Relaxed structures: P63/mmc AlTi4N3(0001) on Imma Zn2SnO4(101) [spinel (111)]

8 cells of AlTi4N3(0001) on 2 of Zn2SnO4(101), with [11-20] along [1-1-1]; the film is strained by +4.7% and +2.0% in the plane and −1.9% along its normal. The learned potential PET-MAD placed the film on the substrate, for up to three pairs of terminations. DFT then relaxed up to 6 Å on each side of the interface, with the rest of the substrate held and the rest of the film rigid, and the same atoms of each slab alone.

The interface (8 Al, 24 N, 80 O, 20 Sn, 32 Ti and 40 Zn atoms), relaxed in r2SCAN+rVV10:
204
Lattice="-2.939 5.3651 0 -9.2958 -5.3651 0 0 0 48" pbc="T T F"
Zn -8.636 -0.339 6.765
Zn -8.955 -3.844 7.601
O -7.394 0.719 7.648
Zn -5.716 1.658 7.577
O -8.888 -1.935 7.683
O -10.181 0.592 7.658
O -4.175 0.649 7.787
O -1.223 0.619 7.823
O -5.74 3.475 7.769
O -5.854 -1.99 7.919
O -2.545 3.327 7.858
Zn -4.16 4.213 8.744
Sn -4.255 -1.083 8.859
Sn -2.668 1.545 8.863
Sn -8.783 1.63 8.938
Sn -10.418 -1.152 8.956
Zn -7.268 -1.124 9.105
O -8.858 -0.188 9.995
O -10.462 -2.86 10.105
O -7.276 -2.903 10.122
O -11.836 -0.321 10.115
O -5.735 -0.325 10.134
O -2.789 -0.178 10.065
O -7.302 2.487 10.092
O -4.04 2.52 10.077
Zn -8.883 -3.858 10.743
Zn -5.608 1.558 10.712
Zn -5.777 -1.985 11.396
Zn -2.704 3.379 11.358
Zn -8.966 -0.125 12.085
Zn -2.848 -0.125 12.085
O -8.915 -3.779 12.704
O -10.571 -1.108 12.693
O -7.317 -1.101 12.697
O -4.454 -1.108 12.693
O -5.736 1.586 12.704
O -8.874 1.756 12.693
O -2.757 1.756 12.693
O -4.139 4.264 12.697
Zn -10.49 -2.845 13.852
Sn -7.432 -2.845 13.852
Sn -11.96 -0.163 13.852
Sn -5.843 -0.163 13.852
Zn -7.312 2.52 13.852
Sn -4.253 2.52 13.852
O -8.928 -2.082 15.01
O -5.949 -1.912 14.999
O -10.485 0.775 15.006
O -7.231 0.782 15.01
O -4.368 0.775 15.006
O -1.114 0.782 15.01
O -5.75 3.283 15.01
O -2.77 3.453 14.999
Zn -8.837 -0.201 15.619
Zn -2.72 -0.201 15.619
Zn -9.027 -3.712 16.313
Zn -5.848 1.653 16.313
Zn -6.038 -1.859 17.008
Zn -2.86 3.506 17.008
O -10.508 -2.835 17.62
O -7.644 -2.842 17.616
O -8.927 -0.148 17.627
O -2.809 -0.148 17.627
O -12.065 0.022 17.616
O -5.947 0.022 17.616
O -7.329 2.53 17.62
O -4.466 2.523 17.616
Sn -9.033 -1.897 18.775
Zn -10.502 0.786 18.775
Sn -7.444 0.786 18.775
Zn -4.385 0.786 18.775
Sn -1.326 0.786 18.775
Sn -5.854 3.468 18.775
O -9.139 -3.646 19.923
O -10.421 -0.952 19.933
O -7.558 -0.959 19.929
O -4.304 -0.952 19.933
O -8.94 1.549 19.933
O -2.822 1.549 19.933
O -5.96 1.719 19.923
O -4.379 4.406 19.929
Zn -5.91 -1.935 20.542
Zn -2.731 3.43 20.542
Zn -9.039 -0.081 21.236
Zn -2.921 -0.081 21.236
Zn -9.229 -3.593 21.931
Zn -6.05 1.772 21.931
O -9.137 -1.712 22.539
O -3.02 -1.712 22.539
O -10.52 0.796 22.544
O -7.656 0.789 22.539
O -4.402 0.796 22.544
O -1.538 0.789 22.539
O -5.999 -1.882 22.55
O -2.821 3.483 22.55
Sn -10.634 -0.949 23.698
Zn -7.575 -0.949 23.698
Sn -4.516 -0.949 23.698
Sn -9.044 1.734 23.698
Sn -2.927 1.734 23.698
Zn -4.397 4.417 23.698
O -9.151 -0.015 24.846
O -3.033 -0.015 24.846
O -10.748 -2.693 24.852
O -7.494 -2.686 24.857
O -12.13 -0.185 24.857
O -6.013 -0.185 24.857
O -7.57 2.672 24.852
O -4.316 2.679 24.857
Zn -5.891 1.695 25.297
Zn -9.108 -3.672 25.502
Zn -6.347 -1.703 26.099
Zn -2.906 3.563 26.193
Zn -9.297 -0.005 26.826
Zn -3.05 0.091 26.821
O -6.424 -3.446 27.325
O -5.791 1.698 27.333
O -4.662 -0.957 27.421
O -7.62 -0.965 27.483
O -9.235 -3.597 27.584
O -10.848 -0.943 27.588
O -2.96 1.928 27.584
Zn -7.533 2.477 27.633
O -4.374 4.468 27.559
Sn -6.04 -0.026 28.583
Sn -9.281 -5.33 28.746
Sn -7.739 -2.665 28.707
Sn -4.505 2.703 28.662
Zn -10.736 -2.654 28.764
O -7.624 1.076 29.135
O -6.29 -1.668 29.822
O -4.734 0.993 29.823
O -5.945 3.513 29.803
O -7.825 -4.384 29.905
O -3.038 3.64 29.927
O -9.203 -1.885 29.951
O -1.34 0.989 29.975
Zn -3.049 0.029 30.156
Zn -8.933 0.111 30.188
Zn -7.585 2.554 30.363
Ti -9.19 -1.708 32.015
Ti -1.532 0.941 32.036
Ti -3.007 3.611 31.976
Ti -7.695 -4.404 32.057
Ti -6.191 -1.692 32.09
Ti -3.122 -1.739 32.119
Ti -4.635 0.926 32.06
Ti -7.653 0.94 32.329
N -9.262 -3.522 33.09
N -10.749 -0.845 33.1
N -1.538 -0.832 33.137
N -3.043 1.845 33.122
N -6.238 -3.495 33.237
N -7.702 -0.883 33.243
N -4.625 -0.831 33.191
N -6.066 1.863 33.238
Ti -9.319 -5.32 34.325
Ti -10.78 -2.616 34.313
Ti -4.539 2.74 34.346
Ti -7.739 -2.632 34.363
Ti -4.661 -2.599 34.405
Ti -9.228 0.024 34.393
Ti -6.121 0.064 34.409
Ti -3.068 0.071 34.351
N -7.782 -4.421 35.599
N -9.254 -1.748 35.598
N -6.184 -1.732 35.614
N -3.1 -1.718 35.604
N -7.652 0.947 35.625
N -4.571 0.961 35.601
N -1.519 0.958 35.579
N -2.989 3.635 35.576
Ti -9.273 -3.52 36.811
Ti -6.214 -3.52 36.811
Ti -10.742 -0.838 36.811
Ti -7.683 -0.838 36.811
Ti -4.625 -0.838 36.811
Ti -1.566 -0.838 36.811
Ti -6.094 1.845 36.811
Ti -3.035 1.845 36.811
N -9.316 -5.308 37.986
N -10.785 -2.625 37.986
N -7.726 -2.625 37.986
N -4.668 -2.625 37.986
N -9.196 0.058 37.986
N -6.137 0.058 37.986
N -3.079 0.058 37.986
N -4.548 2.74 37.986
Ti -7.769 -4.412 39.1
Ti -9.239 -1.729 39.1
Ti -6.18 -1.729 39.1
Ti -3.121 -1.729 39.1
Ti -7.65 0.953 39.1
Ti -4.591 0.953 39.1
Ti -1.532 0.953 39.1
Ti -3.002 3.636 39.1
Al -9.307 -3.508 41.291
Al -6.248 -3.508 41.291
Al -10.776 -0.825 41.291
Al -7.718 -0.825 41.291
Al -4.659 -0.825 41.291
Al -1.6 -0.825 41.291
Al -6.128 1.857 41.291
Al -3.07 1.857 41.291

The strained slab of P63/mmc AlTi4N3(0001) alone (8 Al, 24 N and 32 Ti atoms), relaxed in r2SCAN+rVV10:
64
Lattice="-2.939 5.3651 0 -9.2958 -5.3651 0 0 0 22.4" pbc="T T F"
Ti -7.767 -4.409 6.6
Ti -9.237 -1.726 6.6
Ti -6.178 -1.726 6.6
Ti -3.119 -1.727 6.6
Ti -7.648 0.956 6.6
Ti -4.589 0.957 6.6
Ti -1.53 0.956 6.601
Ti -3 3.639 6.6
N -9.276 -3.513 7.664
N -6.217 -3.513 7.664
N -10.745 -0.831 7.664
N -7.687 -0.831 7.664
N -4.628 -0.831 7.664
N -1.57 -0.831 7.664
N -6.098 1.852 7.664
N -3.039 1.852 7.664
Ti -9.321 -5.301 8.865
Ti -10.79 -2.618 8.864
Ti -7.732 -2.618 8.864
Ti -4.673 -2.618 8.864
Ti -9.201 0.065 8.864
Ti -6.143 0.065 8.864
Ti -3.084 0.065 8.864
Ti -4.553 2.747 8.864
N -7.769 -4.406 10.104
N -9.239 -1.723 10.104
N -6.18 -1.723 10.104
N -3.121 -1.723 10.104
N -7.649 0.959 10.104
N -4.591 0.959 10.104
N -1.532 0.959 10.104
N -3.002 3.642 10.104
Ti -9.276 -3.511 11.306
Ti -6.218 -3.511 11.306
Ti -10.746 -0.828 11.306
Ti -7.687 -0.828 11.306
Ti -4.628 -0.828 11.306
Ti -1.57 -0.828 11.306
Ti -6.098 1.854 11.306
Ti -3.039 1.854 11.306
N -9.319 -5.298 12.482
N -10.789 -2.616 12.482
N -7.73 -2.616 12.482
N -4.671 -2.616 12.482
N -9.2 0.067 12.482
N -6.141 0.067 12.482
N -3.082 0.067 12.482
N -4.552 2.749 12.482
Ti -7.773 -4.402 13.596
Ti -9.242 -1.72 13.596
Ti -6.184 -1.72 13.596
Ti -3.125 -1.72 13.596
Ti -7.653 0.963 13.596
Ti -4.595 0.963 13.596
Ti -1.536 0.963 13.596
Ti -3.005 3.645 13.596
Al -9.311 -3.499 15.787
Al -6.252 -3.499 15.787
Al -10.78 -0.816 15.787
Al -7.721 -0.816 15.787
Al -4.663 -0.816 15.787
Al -1.604 -0.816 15.787
Al -6.132 1.867 15.787
Al -3.074 1.867 15.787

The interface (8 Al, 24 N, 80 O, 20 Sn, 32 Ti and 40 Zn atoms), relaxed in r2SCAN+rVV10:
204
Lattice="-2.939 5.3651 0 -9.2958 -5.3651 0 0 0 48" pbc="T T F"
Zn -8.636 -0.339 6.863
Zn -8.955 -3.844 7.698
O -7.394 0.719 7.745
Zn -5.716 1.658 7.675
O -8.888 -1.935 7.78
O -10.181 0.592 7.755
O -4.175 0.649 7.884
O -1.223 0.619 7.921
O -5.74 3.475 7.867
O -5.854 -1.99 8.016
O -2.545 3.327 7.955
Zn -4.16 4.213 8.842
Sn -4.255 -1.083 8.956
Sn -2.668 1.545 8.96
Sn -8.783 1.63 9.035
Sn -10.418 -1.152 9.053
Zn -7.268 -1.124 9.202
O -8.858 -0.188 10.092
O -10.462 -2.86 10.202
O -7.276 -2.903 10.219
O -11.836 -0.321 10.212
O -5.735 -0.325 10.231
O -2.789 -0.178 10.163
O -7.302 2.487 10.189
O -4.04 2.52 10.175
Zn -8.883 -3.858 10.84
Zn -5.608 1.558 10.809
Zn -5.777 -1.985 11.493
Zn -2.704 3.379 11.455
Zn -8.966 -0.125 12.182
Zn -2.848 -0.125 12.182
O -8.915 -3.779 12.801
O -10.571 -1.108 12.79
O -7.317 -1.101 12.795
O -4.454 -1.108 12.79
O -5.736 1.586 12.801
O -8.874 1.756 12.79
O -2.757 1.756 12.79
O -4.139 4.264 12.795
Zn -10.49 -2.845 13.949
Sn -7.432 -2.845 13.949
Sn -11.96 -0.163 13.949
Sn -5.843 -0.163 13.949
Zn -7.312 2.52 13.949
Sn -4.253 2.52 13.949
O -8.928 -2.082 15.108
O -5.949 -1.912 15.097
O -10.485 0.775 15.103
O -7.231 0.782 15.108
O -4.368 0.775 15.103
O -1.114 0.782 15.108
O -5.75 3.283 15.108
O -2.77 3.453 15.097
Zn -8.837 -0.201 15.716
Zn -2.72 -0.201 15.716
Zn -9.027 -3.712 16.41
Zn -5.848 1.653 16.41
Zn -6.038 -1.859 17.105
Zn -2.86 3.506 17.105
O -10.508 -2.835 17.718
O -7.644 -2.842 17.713
O -8.927 -0.148 17.724
O -2.809 -0.148 17.724
O -12.065 0.022 17.713
O -5.947 0.022 17.713
O -7.329 2.53 17.718
O -4.466 2.523 17.713
Sn -9.033 -1.897 18.872
Zn -10.502 0.786 18.872
Sn -7.444 0.786 18.872
Zn -4.385 0.786 18.872
Sn -1.326 0.786 18.872
Sn -5.854 3.468 18.872
O -9.139 -3.646 20.02
O -10.421 -0.952 20.031
O -7.558 -0.959 20.026
O -4.304 -0.952 20.031
O -8.94 1.549 20.031
O -2.822 1.549 20.031
O -5.96 1.719 20.02
O -4.379 4.406 20.026
Zn -5.91 -1.935 20.639
Zn -2.731 3.43 20.639
Zn -9.039 -0.081 21.334
Zn -2.921 -0.081 21.334
Zn -9.229 -3.593 22.028
Zn -6.05 1.772 22.028
O -5.999 -1.882 22.648
O -9.137 -1.712 22.637
O -3.02 -1.712 22.637
O -10.52 0.796 22.641
O -7.656 0.789 22.637
O -4.402 0.796 22.641
O -1.538 0.789 22.637
O -2.821 3.483 22.648
Sn -10.634 -0.949 23.795
Zn -7.575 -0.949 23.795
Sn -4.516 -0.949 23.795
Sn -9.044 1.734 23.795
Sn -2.927 1.734 23.795
Zn -4.397 4.417 23.795
O -10.748 -2.693 24.95
O -9.151 -0.015 24.943
O -3.033 -0.015 24.943
O -7.57 2.672 24.95
O -7.494 -2.686 24.954
O -12.13 -0.185 24.954
O -6.013 -0.185 24.954
O -4.316 2.679 24.954
Zn -5.903 1.69 25.406
Zn -9.106 -3.671 25.581
Zn -6.294 -1.733 26.205
Zn -2.901 3.567 26.271
Zn -9.269 0.006 26.917
Zn -3.058 0.049 26.904
O -4.749 -0.916 27.421
O -5.783 1.635 27.426
O -6.337 -3.451 27.499
O -4.329 4.452 27.616
O -9.195 -3.612 27.717
O -7.619 -0.981 27.654
O -10.819 -0.94 27.712
O -2.94 1.891 27.667
Zn -7.453 2.566 27.932
Sn -6.04 -0.035 28.698
Sn -4.491 2.664 28.709
Sn -9.291 -5.353 28.844
Zn -10.729 -2.678 28.82
Sn -7.688 -2.696 28.833
O -7.542 1.11 29.38
O -6.196 3.475 29.379
O -6.236 -1.704 30.038
O -4.7 0.98 30.048
O -3.066 3.603 30.018
O -7.813 -4.427 30.082
O -9.209 -1.913 30.057
O -1.408 0.955 30.059
Zn -8.937 0.055 30.177
Zn -3.052 -0.172 30.25
Zn -7.273 2.525 30.761
Al -2.992 3.592 31.933
Al -7.799 -4.436 32.032
Al -9.26 -1.867 31.97
Al -6.36 -1.663 31.972
Al -1.435 0.971 31.965
Al -4.838 1.057 32.011
Al -2.848 -1.542 32.264
Al -7.796 0.639 32.276
Ti -7.74 -2.662 34.113
Ti -4.666 -2.666 34.123
Ti -0.046 0.009 34.097
Ti -1.493 2.703 34.093
Ti -6.136 0.008 34.188
Ti -3.099 0.068 34.244
Ti -4.526 2.702 34.191
Ti -9.254 0.004 34.281
N -9.294 -3.56 35.276
N -6.231 -3.551 35.298
N -10.795 -0.899 35.293
N -7.702 -0.885 35.323
N -4.632 -0.889 35.306
N -1.582 -0.865 35.311
N -6.114 1.814 35.302
N -3.027 1.839 35.308
Ti -7.797 -4.45 36.487
Ti -9.249 -1.788 36.488
Ti -6.191 -1.786 36.464
Ti -3.139 -1.782 36.488
Ti -7.65 0.922 36.497
Ti -4.604 0.914 36.501
Ti -1.532 0.921 36.479
Ti -2.996 3.603 36.465
N -7.742 -2.665 37.696
N -4.683 -2.665 37.696
N -9.211 0.017 37.696
N -6.152 0.017 37.696
N -3.094 0.017 37.696
N -0.035 0.017 37.696
N -4.563 2.7 37.696
N -1.504 2.7 37.696
Ti -9.287 -3.565 38.915
Ti -6.228 -3.565 38.915
Ti -10.757 -0.882 38.915
Ti -7.698 -0.882 38.915
Ti -4.639 -0.882 38.915
Ti -1.58 -0.882 38.915
Ti -6.109 1.8 38.915
Ti -3.05 1.8 38.915
N -7.772 -4.458 40.104
N -9.241 -1.776 40.104
N -6.183 -1.776 40.104
N -3.124 -1.776 40.104
N -7.652 0.907 40.104
N -4.594 0.907 40.104
N -1.535 0.907 40.104
N -3.004 3.589 40.104
Ti -7.726 -2.666 41.176
Ti -4.667 -2.666 41.176
Ti -9.195 0.016 41.176
Ti -6.137 0.017 41.176
Ti -3.078 0.016 41.176
Ti -0.019 0.017 41.176
Ti -4.548 2.699 41.176
Ti -1.489 2.699 41.176

The strained slab of P63/mmc AlTi4N3(0001) alone (8 Al, 24 N and 32 Ti atoms), relaxed in r2SCAN+rVV10:
64
Lattice="-2.939 5.3651 0 -9.2958 -5.3651 0 0 0 22.4" pbc="T T F"
Al -7.781 -4.45 6.613
Al -9.251 -1.767 6.613
Al -6.192 -1.767 6.613
Al -3.133 -1.767 6.614
Al -7.662 0.915 6.613
Al -4.603 0.915 6.613
Al -1.545 0.915 6.613
Al -3.014 3.597 6.613
Ti -7.727 -2.667 8.79
Ti -4.668 -2.667 8.79
Ti -9.196 0.016 8.79
Ti -6.137 0.016 8.79
Ti -3.079 0.016 8.79
Ti -0.02 0.016 8.79
Ti -4.548 2.698 8.79
Ti -1.489 2.698 8.79
N -9.276 -3.564 9.911
N -6.217 -3.564 9.911
N -10.745 -0.882 9.911
N -7.687 -0.882 9.911
N -4.628 -0.882 9.911
N -1.569 -0.882 9.911
N -6.097 1.801 9.911
N -3.039 1.801 9.911
Ti -7.761 -4.462 11.103
Ti -9.23 -1.779 11.102
Ti -6.172 -1.779 11.102
Ti -3.113 -1.779 11.102
Ti -7.641 0.903 11.102
Ti -4.582 0.903 11.103
Ti -1.524 0.903 11.102
Ti -2.993 3.586 11.102
N -7.724 -2.672 12.306
N -4.665 -2.672 12.306
N -9.193 0.01 12.306
N -6.135 0.01 12.306
N -3.076 0.01 12.306
N -0.017 0.01 12.306
N -4.545 2.693 12.306
N -1.487 2.693 12.306
Ti -9.269 -3.572 13.525
Ti -6.21 -3.572 13.525
Ti -10.739 -0.889 13.525
Ti -7.68 -0.889 13.525
Ti -4.621 -0.889 13.525
Ti -1.562 -0.889 13.525
Ti -6.091 1.793 13.525
Ti -3.032 1.793 13.525
N -7.754 -4.465 14.714
N -9.224 -1.783 14.714
N -6.165 -1.783 14.714
N -3.106 -1.783 14.714
N -7.634 0.9 14.714
N -4.576 0.9 14.714
N -1.517 0.9 14.714
N -2.987 3.582 14.714
Ti -9.297 -5.356 15.786
Ti -10.767 -2.673 15.786
Ti -7.708 -2.673 15.786
Ti -4.649 -2.673 15.786
Ti -9.178 0.009 15.786
Ti -6.119 0.009 15.786
Ti -3.06 0.009 15.786
Ti -4.53 2.692 15.786
